Relaxed structures from a DFT study of interstitial H near the interface of HfO2/SiO2 on Si0.75Ge0.25(001) strained to Si

They can include metastable forms and reference structures, such as a clean host or a free molecule. Learned potentials proposed many of the starting structures, and made any amorphous part.

A periodic cell (Ge44H9Hf66O260Si200, charge -1), relaxed in HSE06:
579
Lattice="10.8885 10.8885 0 -10.8885 10.8885 0 1.0626 -0.3853 38.1647" pbc="T T T"
O -2.557 8.116 0.128
O -8.049 13.644 0.085
O 2.849 13.624 0.076
O -2.571 19.007 0.138
Si -1.407 9.262 0.213
Si -6.845 14.736 0.241
Si 4.04 14.731 0.233
Si -1.414 20.146 0.218
Si 1.595 1.738 0.342
Si 2.006 7.07 0.298
Si -6.822 9.38 0.296
Si 4.072 9.389 0.297
Si 1.594 12.622 0.339
Si 1.996 17.943 0.305
Si -3.68 6.982 0.414
Si -3.684 17.863 0.418
Si -1.762 3.556 0.503
Si -3.397 12.678 0.514
Si 7.485 12.68 0.506
Si -1.759 14.446 0.509
Si 0.249 8.134 1.515
Si 0.245 19.021 1.519
Si 3.063 5.508 1.636
Ge -5.292 8.185 1.645
Ge 5.586 8.176 1.647
Ge -8.063 10.936 1.559
Si -2.377 10.923 1.642
Ge 2.824 10.937 1.562
Si 8.498 10.927 1.639
Si -5.223 13.645 1.636
Si 5.67 13.657 1.629
Si 3.061 16.374 1.637
Ge -2.586 5.382 1.746
Ge 0.061 2.758 1.769
Ge 0.065 13.641 1.772
Ge -2.592 16.265 1.753
Si 4.292 12.255 2.95
Ge 1.551 4.225 2.99
Si -1.078 6.783 2.968
Si -9.373 9.515 2.986
Si 1.515 9.517 2.986
Ge -3.883 9.635 2.989
Ge 7.015 9.606 2.987
Si -6.607 12.25 2.961
Ge 1.549 15.098 3.01
Si -1.08 17.665 2.968
Si -3.978 4.088 3.145
Si -6.553 6.782 3.094
Si 4.333 6.792 3.117
Si -1.132 1.283 3.165
Si -1.125 12.172 3.175
Si -3.984 14.97 3.151
Ge -2.493 8.156 4.343
Si -2.544 2.707 4.426
Ge 2.903 2.736 4.353
Si 0.194 5.502 4.442
Si -7.988 8.152 4.358
Si 2.91 8.191 4.377
Si -5.303 10.923 4.413
Si 5.609 10.926 4.387
Si -2.549 13.587 4.436
Ge 2.929 13.618 4.365
Ge -2.486 19.033 4.359
Si -5.244 5.468 4.52
Si -10.661 10.83 4.47
Si 0.252 10.838 4.48
Si -5.252 16.347 4.532
Si 0.188 16.387 4.452
Si -6.588 9.453 5.736
Si 1.523 1.386 5.772
Si -1.161 4.09 5.783
Si 4.25 4.081 5.792
Si -3.842 6.819 5.825
Si 1.564 6.845 5.757
Si 7.037 6.819 5.829
Si -1.153 9.51 5.775
Si 4.281 9.542 5.774
Si -3.924 12.252 5.767
Si 1.582 12.251 5.81
Si 6.976 12.252 5.756
Si -1.167 14.976 5.785
Si 4.254 14.992 5.789
Si 1.545 17.74 5.765
Si -1.144 20.385 5.786
H -6.715 12.055 5.953
Si -7.678 11.158 6.916
Ge -2.534 10.887 7.137
Ge 8.36 10.886 7.135
Ge 5.612 13.606 7.147
Si 0.186 2.727 7.168
Si -2.482 5.464 7.171
Ge 2.905 5.471 7.161
Ge 0.18 8.144 7.172
Si -5.231 8.16 7.173
Si 5.657 8.191 7.17
Si 2.961 10.926 7.171
Ge -5.258 13.621 7.172
Si 0.204 13.619 7.164
Si -2.461 16.378 7.182
Ge 2.9 16.37 7.162
Ge 0.234 19.087 7.21
Ge -9.194 9.718 8.427
Si -1.15 1.354 8.536
Ge -3.894 4.12 8.547
Si 1.54 4.095 8.547
Si 4.316 6.812 8.541
Ge 1.563 9.566 8.547
Si -1.157 12.255 8.525
Ge -3.873 15.036 8.546
Si 1.537 14.994 8.548
Si -6.585 6.816 8.556
Si -1.168 6.794 8.598
Si -3.893 9.534 8.556
Si 7.009 9.534 8.56
Si -6.563 12.291 8.637
Si 4.291 12.257 8.586
Si -1.138 17.712 8.587
Si 2.939 2.794 9.921
Si 0.206 5.441 9.947
Si -5.269 5.468 9.947
Ge -7.958 8.215 9.914
Si -2.536 8.184 9.936
Si 8.368 8.186 9.939
Si 0.141 10.893 9.913
Si 5.69 10.913 9.934
Si 11.063 10.858 9.879
Ge 8.357 13.578 9.949
Si 2.942 13.681 9.898
Si 0.209 16.344 9.949
Si 5.632 5.476 9.951
Ge 2.964 8.17 9.954
Si -5.196 10.911 9.955
Ge -2.529 13.593 9.951
Si 1.535 1.385 11.122
Si 1.549 12.283 11.128
Si -1.188 4.107 11.28
Si -3.912 6.83 11.276
Si 1.559 6.803 11.325
Si 6.984 6.84 11.278
Si -6.524 9.543 11.278
Si -1.2 9.543 11.347
Si 4.374 9.556 11.284
Si 9.703 9.555 11.337
Si -1.18 15.004 11.28
Si 1.57 17.711 11.31
Si 4.303 4.12 11.358
Si -3.881 12.23 11.401
Si 6.998 12.228 11.399
Si 4.302 14.999 11.356
Ge 0.168 2.653 12.543
Ge -7.934 10.991 12.494
Ge 2.955 10.991 12.502
Ge 0.172 13.549 12.545
Ge -2.562 5.476 12.678
Si 2.976 5.539 12.707
Ge -5.208 8.188 12.746
Si 0.201 8.179 12.675
Ge -2.56 16.367 12.68
Si 2.972 16.431 12.695
Si 0.203 19.07 12.669
Ge 5.689 8.194 12.751
Si -2.549 10.864 12.802
Si 8.34 10.86 12.795
Si -5.232 13.62 12.758
Si 5.654 13.619 12.759
Ge 1.56 4.074 13.879
Si -9.249 9.593 13.864
Si 1.64 9.591 13.869
Ge 1.566 14.967 13.882
Si -1.156 6.848 14.066
Si -6.609 12.219 14.062
Si -1.118 12.205 14.062
Si 4.282 12.219 14.068
Si 9.764 12.204 14.062
Si -3.908 14.995 14.145
Si 6.979 14.994 14.146
Si -1.152 17.74 14.064
Si -6.655 6.912 14.183
Si 4.235 6.918 14.185
Ge -3.857 9.519 14.343
Ge 7.035 9.526 14.349
Si 2.633 2.497 15.224
Si 0.014 5.209 15.218
Si 2.635 13.388 15.227
Si 0.015 16.099 15.217
Si 0.546 0.175 15.289
Si -2.187 2.97 15.307
Si -7.635 8.772 15.338
Si 3.255 8.774 15.344
Si 0.548 11.066 15.292
Si -2.186 13.86 15.307
Si -5.047 5.757 15.442
Si 5.845 5.759 15.442
Si -5.839 10.421 15.382
Si 5.052 10.423 15.389
Si -2.641 7.826 15.624
Si 8.251 7.827 15.624
O 1.558 1.378 15.736
O 1.563 12.265 15.738
O -1.086 4.102 15.786
O -1.084 14.991 15.785
O -3.825 6.742 15.894
O 7.066 6.744 15.895
H 0.767 5.819 16.333
H 0.77 16.706 16.333
O 3.059 3.289 16.577
O -2.73 13.097 16.65
O 3.061 14.177 16.581
O 0.305 10.247 16.7
O 8.155 13.098 16.65
O 0.305 21.135 16.699
O 2.478 8.652 16.82
H -5.599 10.844 16.793
H 5.285 10.851 16.798
O 2.479 19.541 16.818
O 5.132 5.388 16.864
O 5.132 16.274 16.865
O -1.99 8.066 17.122
O -1.987 18.955 17.122
Si 1.278 9.364 17.668
Si 1.28 20.253 17.666
Si 2.588 3.379 18.115
Si 2.589 14.267 18.118
O -4.42 14.422 18.083
O 6.467 14.42 18.088
O 1.069 3.981 18.235
O -0.846 5.914 18.178
Si -3.028 13.602 18.152
Si 7.86 13.602 18.153
O 1.069 14.868 18.237
O -0.845 16.803 18.176
Si 5.312 4.643 18.272
Si 5.312 15.532 18.274
Si -1.097 7.503 18.357
O 0.333 8.256 18.372
Si -1.094 18.391 18.357
O 0.336 19.144 18.372
O -1.665 3.472 18.639
O -1.665 14.361 18.64
O 3.822 4.217 18.782
Si -0.387 4.486 18.804
O -8.927 10.265 18.828
O 1.961 10.264 18.83
O -8.221 12.797 18.754
O 2.669 12.797 18.757
O 3.822 15.106 18.786
Si -0.386 15.375 18.804
O -3.408 12.375 19.11
O 7.483 12.374 19.111
O 5.936 5.571 19.449
O -4.952 5.572 19.45
Si -8.834 11.641 19.675
Si 2.055 11.64 19.677
O -1.869 7.749 19.793
O -1.866 18.638 19.793
O 0.549 1.253 20.047
O 0.55 12.142 20.048
O -4.23 10.072 20.133
O 6.659 10.071 20.133
O -0.176 4.708 20.38
Si -3.362 11.432 20.404
Si 7.527 11.43 20.405
O -0.176 15.598 20.38
O -1.774 11.133 20.623
O 9.116 11.131 20.624
Si -4.518 5.184 20.961
O -7.975 11.462 21.026
O 2.913 11.46 21.028
Si -4.519 16.072 20.961
Si -0.506 1.02 21.218
Si -0.507 11.909 21.218
O -3.079 15.42 21.25
O -3.078 4.531 21.25
Si -1.698 7.981 21.388
Si -1.698 18.869 21.388
Hf -4.898 8.79 21.451
Hf 5.99 8.79 21.451
O -5.624 15.05 21.596
O 5.265 15.049 21.596
O -4.525 6.654 21.667
O 6.363 6.654 21.666
O 3.235 5.761 21.833
O -0.543 8.94 21.789
O -3.834 12.099 21.789
O 7.055 12.098 21.79
O 3.235 16.649 21.833
O -0.543 19.829 21.791
Hf -1.186 4.455 21.985
O -6.742 8.227 22.047
O 4.146 8.227 22.048
Hf -1.187 15.344 21.984
O -0.865 2.404 22.062
O -0.864 13.293 22.062
O -1.58 6.567 22.232
O -3.048 8.549 22.2
O 7.84 8.549 22.199
O -1.581 17.455 22.232
O 2.84 3.148 22.333
O 1.55 7.707 22.314
O 2.84 14.036 22.333
O 1.551 18.596 22.314
Si 3.874 4.37 22.355
Si 3.874 15.258 22.355
O 0.155 0.275 22.498
Si 3.008 7.189 22.535
O 0.153 11.163 22.498
Si 3.009 18.078 22.535
O -5.476 10.25 22.735
O 5.411 10.251 22.735
Hf -7.765 11.923 22.932
Hf 3.124 11.922 22.934
O 0.377 4.8 23.312
Hf 0.692 9.235 23.296
O 0.377 15.689 23.311
Hf 0.693 20.124 23.296
O -8.298 9.958 23.447
O 2.589 9.957 23.447
Hf -3.322 6.627 23.485
Hf -3.322 17.516 23.485
Hf -4.319 11.733 23.679
Hf 6.57 11.733 23.679
O -6.009 12.819 23.731
O 4.88 12.819 23.731
O 1.577 1.819 23.884
O 1.576 12.707 23.884
O 3.83 4.599 24.01
O -4.429 5.003 23.988
O 3.83 15.488 24.01
O -4.429 15.891 23.988
Hf -0.46 1.541 24.112
O -2.045 4.86 24.109
Hf -0.461 12.429 24.111
O -2.045 15.749 24.109
O 3.34 7.209 24.207
O -5.017 7.601 24.212
O 5.871 7.601 24.211
O -2.492 12.867 24.162
O 8.397 12.867 24.163
O 3.34 18.097 24.207
Hf 1.834 3.828 24.337
Hf -6.45 9.19 24.286
Hf 4.438 9.189 24.286
Hf 1.833 14.716 24.337
O 0.564 7.825 24.824
O 0.564 18.714 24.824
Hf -0.474 6.029 24.889
O -2.172 7.434 24.943
O -0.257 10.609 24.896
O 10.632 10.609 24.896
Hf -0.474 16.918 24.889
O -2.172 18.323 24.943
O -4.676 10.151 25.052
O 6.212 10.152 25.051
Hf 5.032 5.912 25.152
O -7.183 11.215 25.232
O 3.704 11.216 25.23
Hf -3.4 14.491 25.176
Hf 7.489 14.491 25.176
Hf 5.032 16.801 25.152
O 0.107 3.06 25.421
O 0.106 13.949 25.42
O 1.365 5.481 25.616
O 1.366 16.369 25.616
O -4.324 12.561 25.684
O 6.564 12.561 25.684
Hf -6.361 13.07 25.866
Hf 4.527 13.071 25.865
O 2.705 3.003 26.052
O 2.705 13.891 26.051
O -5.314 14.89 26.093
O 5.575 14.891 26.094
Hf 2.148 7.312 26.171
O -7.188 8.769 26.186
O 3.7 8.77 26.186
Hf 2.148 18.2 26.172
O -4.2 6.262 26.491
O 6.689 6.262 26.49
O 3.745 6.02 26.669
O -2.287 9.761 26.681
O 8.601 9.761 26.68
O 3.744 16.909 26.669
O -1.111 5.991 26.766
O -1.11 16.88 26.766
Hf -2.596 7.574 26.942
Hf 8.293 7.573 26.942
Hf -4.07 10.639 26.913
Hf 6.818 10.639 26.912
O 1.451 0.766 27.017
O 1.274 9.115 27.034
Hf -0.369 10.421 26.951
Hf 10.52 10.421 26.951
O 1.45 11.655 27.017
O 1.274 20.003 27.034
O -2.911 3.748 27.07
Hf -7.876 10.464 27.073
Hf 3.012 10.464 27.073
O -2.911 14.636 27.071
O -0.966 1.449 27.203
O -0.967 12.338 27.203
Hf 0.93 2.704 27.321
Hf 0.929 13.592 27.32
O -6.202 11.781 27.508
O 4.686 11.781 27.507
O -4.393 8.819 27.721
O 6.496 8.819 27.72
Hf -4.385 4.911 28.059
Hf -4.385 15.799 28.058
O 1.936 6.896 28.227
O -0.921 7.927 28.18
O 1.936 17.784 28.227
O -0.921 18.815 28.18
O -3.634 12.022 28.34
O 7.254 12.022 28.339
O -0.509 3.907 28.359
O -0.51 14.796 28.359
O 2.235 3.778 28.478
Hf -2.022 13.38 28.541
Hf 8.866 13.379 28.54
O 2.234 14.666 28.478
O -5.987 14.563 28.63
O 4.901 14.565 28.631
Hf 3.372 5.461 28.653
O -2.871 6.168 28.706
Hf 3.372 16.349 28.654
O -2.871 17.056 28.705
Hf -0.939 5.85 28.907
Hf -0.939 16.738 28.908
O -5.679 6.392 29.006
O 5.21 6.391 29.005
O -8.123 9.711 29.036
O 2.765 9.711 29.035
O -0.274 10.32 29.028
O 10.615 10.32 29.028
Hf 0.824 8.502 29.137
Hf 0.824 19.39 29.138
Hf -5.299 12.763 29.363
Hf 5.589 12.764 29.362
O 0.914 1.86 29.516
Hf 5.76 8.328 29.549
O 0.913 12.749 29.515
Hf -5.128 8.329 29.551
O -3.596 14.346 29.569
O 7.292 14.346 29.568
O -5.488 10.481 29.81
O 5.4 10.481 29.808
O -7.165 12.39 30.054
O 3.722 12.391 30.052
O 0.171 6.925 30.268
O 0.171 17.815 30.269
Hf 2.349 2.962 30.362
O -1.627 12.75 30.427
O 9.262 12.751 30.426
Hf 2.347 13.851 30.361
O 2.888 5.095 30.534
O -3.516 8.209 30.532
O 7.371 8.207 30.531
O 2.885 15.985 30.533
Hf -7.283 10.361 30.685
Hf 3.605 10.361 30.683
Hf -0.003 11.364 30.743
Hf 10.886 11.364 30.742
O -1.351 4.639 30.911
O -1.351 15.527 30.911
O 0.891 9.347 31.043
O 0.892 20.236 31.043
O -6.481 8.477 31.055
O 4.407 8.477 31.052
O -5.041 13.376 31.402
O 5.847 13.376 31.401
Hf -2.966 14.119 31.562
Hf 7.923 14.119 31.561
O 1.94 0.835 31.756
O 1.057 3.674 31.821
O 1.939 11.723 31.755
O 1.056 14.563 31.822
Si -0.311 4.482 32.127
Si -3.179 8.396 32.098
Si 7.708 8.396 32.097
Si -0.312 15.371 32.127
O 3.504 3.376 32.219
O -3.821 4.913 32.241
O 3.503 14.265 32.216
O -3.821 15.801 32.242
O -1.721 7.832 32.35
Hf 0.268 7.853 32.305
Hf 0.267 18.743 32.307
O 2.394 7.202 32.415
O -1.015 10.976 32.435
O 9.873 10.975 32.433
O 2.393 18.091 32.417
O -1.722 18.721 32.35
O -3.424 9.939 32.481
O 7.463 9.94 32.477
Hf 2.512 5.176 32.619
Hf 2.511 16.065 32.619
Si -6.065 13.476 32.673
Si 4.822 13.476 32.67
O 0.349 5.798 32.772
O -3.081 12.58 32.786
O 7.807 12.58 32.785
O 0.348 16.688 32.772
O -4.385 7.579 32.91
O 6.503 7.579 32.911
O -7.683 9.829 32.857
O 3.206 9.829 32.854
O -6.644 11.993 33.026
O 4.243 11.994 33.026
O 4.728 5.943 33.098
Hf -6.839 7.942 33.126
Hf 4.051 7.942 33.122
Si -2.482 11.124 33.088
Si 8.406 11.124 33.085
Si -8.153 11.352 33.148
Si 2.735 11.351 33.147
O 4.727 16.832 33.098
O -1.123 3.571 33.23
O -1.124 14.461 33.232
Si -4.513 5.93 33.251
Si 6.375 5.93 33.251
O -5.467 14.185 34.01
O 5.419 14.187 34.007
O 0.287 8.705 34.091
O 0.285 19.594 34.094
O 1.912 0.773 34.46
O 1.911 11.66 34.459
O 2.443 5.19 34.575
O 2.441 16.078 34.574
O -3.707 5.834 34.662
O -2.63 10.942 34.708
O 8.258 10.94 34.704
O -3.708 16.721 34.663
Si -0.912 3.416 34.894
Si -0.913 14.304 34.895
O 3.412 7.599 34.97
O 3.413 18.484 34.974
O 0.614 2.867 35.23
O 0.613 13.755 35.23
O -1.269 4.892 35.427
O -1.632 7.447 35.398
O -2.102 13.37 35.417
O 8.786 13.369 35.413
O -1.268 15.78 35.429
O -1.633 18.334 35.401
O 3.479 2.515 35.482
Si -0.138 8.121 35.527
O 3.477 13.403 35.479
Si -5.784 13.66 35.541
Si 5.101 13.659 35.535
Si -0.141 19.009 35.529
Si 1.949 1.939 35.598
Si -2.408 6.046 35.627
Si 2.438 6.438 35.599
O 6.186 12.433 35.647
Si 1.947 12.825 35.596
Si -2.409 16.932 35.629
Si 2.437 17.324 35.602
Si -3.09 12.111 35.723
Si 7.796 12.111 35.717
O -4.7 12.433 35.655
O 0.93 6.96 35.862
O 0.929 17.849 35.864
O -0.072 9.186 36.777
O -5.449 14.645 36.794
O 5.438 14.643 36.788
O -0.078 20.071 36.782
O 1.864 1.238 37.049
O 1.861 12.125 37.048
O 2.839 5.874 37.067
O -3.025 5.977 37.121
O 2.833 16.753 37.069
O -3.027 16.863 37.123
H -5.118 9.571 37.25
O -2.781 11.656 37.227
O 8.098 11.657 37.221
H -0.224 3.606 37.342
H 5.791 9.582 37.259
H -0.216 14.495 37.349
O -6.871 7.896 37.982
O 4.019 7.918 37.967
